Relaxed structures from a DFT study of atomic C adsorbed on Si-terminated C49-TiSi2(021) (axes a < c < b)

They can include metastable forms and reference structures, such as a clean host or a free molecule. Learned potentials proposed many of the starting structures, and made any amorphous part.

A slab (CSi60Ti30), relaxed in rev-vdW-DF2 with the first 50 atoms held:
91
Lattice="11.7086 0 0 -1.6479 11.592 0 0 0 22.5" pbc="T T F"
Si 1.822 2.099 6
Si 10.859 4.418 6
Si 8.188 6.736 6
Si 5.517 9.055 6
Si 2.845 11.373 6
Si 8.806 2.053 6.371
Si 6.135 4.371 6.371
Si 3.464 6.689 6.371
Si 0.793 9.008 6.371
Si 9.83 11.326 6.371
Ti 7.108 0.096 7.026
Ti 4.437 2.414 7.026
Ti 1.766 4.732 7.026
Ti -0.906 7.051 7.026
Ti 8.132 9.369 7.026
Ti 11.299 2.226 7.299
Ti 8.627 4.544 7.299
Ti 5.956 6.863 7.299
Ti 3.285 9.181 7.299
Ti 0.614 11.499 7.299
Si 9.6 0.269 7.954
Si 6.929 2.587 7.954
Si 4.258 4.906 7.954
Si 1.586 7.224 7.954
Si -1.085 9.543 7.954
Si 4.876 0.222 8.325
Si 2.205 2.541 8.325
Si -0.466 4.859 8.325
Si 8.571 7.177 8.325
Si 5.9 9.496 8.325
Si 0.732 0.844 9.162
Si 9.77 3.162 9.162
Si 7.098 5.481 9.162
Si 4.427 7.799 9.162
Si 1.756 10.117 9.162
Si 7.717 0.797 9.533
Si 5.045 3.115 9.533
Si 2.374 5.434 9.533
Si -0.297 7.752 9.533
Si 8.74 10.07 9.533
Ti 3.347 1.158 10.188
Ti 0.676 3.477 10.188
Ti 9.713 5.795 10.188
Ti 7.042 8.114 10.188
Ti 4.371 10.432 10.188
Ti 10.209 0.97 10.46
Ti 7.538 3.289 10.46
Ti 4.866 5.607 10.46
Ti 2.195 7.926 10.46
Ti -0.476 10.244 10.46
Si 5.842 1.338 11.13
Si 3.17 3.656 11.134
Si 0.502 5.972 11.134
Si 9.54 8.291 11.13
Si 6.861 10.603 11.156
Si 1.15 1.324 11.517
Si 10.187 3.643 11.517
Si 7.513 5.96 11.51
Si 4.813 8.243 11.48
Si 2.172 10.596 11.51
Si 8.719 1.947 12.326
Si 6.043 4.268 12.327
Si 3.345 6.553 12.338
Si 0.704 8.902 12.327
Si 9.738 11.225 12.326
Si 3.923 1.829 12.803
Si 1.265 4.155 12.808
Si 10.296 6.46 12.803
Si 7.644 8.781 12.789
Si 4.947 11.122 12.789
Ti 11.26 2.181 13.344
Ti 8.575 4.498 13.342
Ti 0.575 11.441 13.342
Ti 5.908 6.853 13.36
Ti 3.282 9.132 13.36
Ti 6.46 2.059 13.609
Ti 3.802 4.366 13.598
Ti 1.116 6.697 13.598
Ti 10.166 9.004 13.609
Ti 7.49 11.328 13.629
Si 4.776 0.157 14.346
Si 8.52 7.069 14.346
Si 2.122 2.454 14.356
Si -0.54 4.765 14.356
Si 5.891 9.486 14.518
Si 8.892 2.151 14.639
Si 6.198 4.48 14.647
Si 0.892 9.085 14.647
Si 9.915 11.424 14.639
C 4.729 8.147 14.695
Si 3.547 6.785 14.781

A slab (CSi60Ti30), relaxed in rev-vdW-DF2 with the first 50 atoms held:
91
Lattice="11.7086 0 0 -1.6479 11.592 0 0 0 22.5" pbc="T T F"
Si 1.822 2.099 6
Si 10.859 4.418 6
Si 8.188 6.736 6
Si 5.517 9.055 6
Si 2.845 11.373 6
Si 8.806 2.053 6.371
Si 6.135 4.371 6.371
Si 3.464 6.689 6.371
Si 0.793 9.008 6.371
Si 9.83 11.326 6.371
Ti 7.108 0.096 7.026
Ti 4.437 2.414 7.026
Ti 1.766 4.732 7.026
Ti -0.906 7.051 7.026
Ti 8.132 9.369 7.026
Ti 11.299 2.226 7.299
Ti 8.627 4.544 7.299
Ti 5.956 6.863 7.299
Ti 3.285 9.181 7.299
Ti 0.614 11.499 7.299
Si 9.6 0.269 7.954
Si 6.929 2.587 7.954
Si 4.258 4.906 7.954
Si 1.586 7.224 7.954
Si -1.085 9.543 7.954
Si 4.876 0.222 8.325
Si 2.205 2.541 8.325
Si -0.466 4.859 8.325
Si 8.571 7.177 8.325
Si 5.9 9.496 8.325
Si 0.732 0.844 9.162
Si 9.77 3.162 9.162
Si 7.098 5.481 9.162
Si 4.427 7.799 9.162
Si 1.756 10.117 9.162
Si 7.717 0.797 9.533
Si 5.045 3.115 9.533
Si 2.374 5.434 9.533
Si -0.297 7.752 9.533
Si 8.74 10.07 9.533
Ti 3.347 1.158 10.188
Ti 0.676 3.477 10.188
Ti 9.713 5.795 10.188
Ti 7.042 8.114 10.188
Ti 4.371 10.432 10.188
Ti 10.209 0.97 10.46
Ti 7.538 3.289 10.46
Ti 4.866 5.607 10.46
Ti 2.195 7.926 10.46
Ti -0.476 10.244 10.46
Si 5.841 1.333 11.138
Si 3.17 3.656 11.135
Si 0.493 5.965 11.112
Si 9.54 8.29 11.135
Si 6.863 10.607 11.138
Si 1.146 1.317 11.512
Si 10.187 3.643 11.51
Si 7.508 5.957 11.512
Si 4.847 8.268 11.511
Si 2.161 10.599 11.511
Si 8.72 1.953 12.325
Si 6.041 4.263 12.319
Si 3.385 6.56 12.323
Si 0.676 8.911 12.323
Si 9.736 11.218 12.319
Si 3.931 1.83 12.809
Si 1.262 4.141 12.795
Si 10.288 6.469 12.795
Si 7.625 8.786 12.809
Si 4.958 11.109 12.819
Ti 11.256 2.178 13.333
Ti 8.586 4.495 13.333
Ti 5.921 6.831 13.351
Ti 3.248 9.139 13.366
Ti 0.587 11.461 13.351
Ti 6.469 2.06 13.61
Ti 3.804 4.384 13.619
Ti 1.108 6.673 13.566
Ti 10.171 9.02 13.619
Ti 7.495 11.331 13.61
Si -0.561 4.75 14.334
Si 4.781 0.147 14.353
Si 2.137 2.477 14.359
Si 8.518 7.102 14.359
Si 5.838 9.391 14.353
Si 8.893 2.152 14.638
Si 6.247 4.467 14.629
Si 9.909 11.451 14.629
Si 3.558 6.753 14.754
C 2.248 7.986 14.844
Si 0.842 9.11 14.754
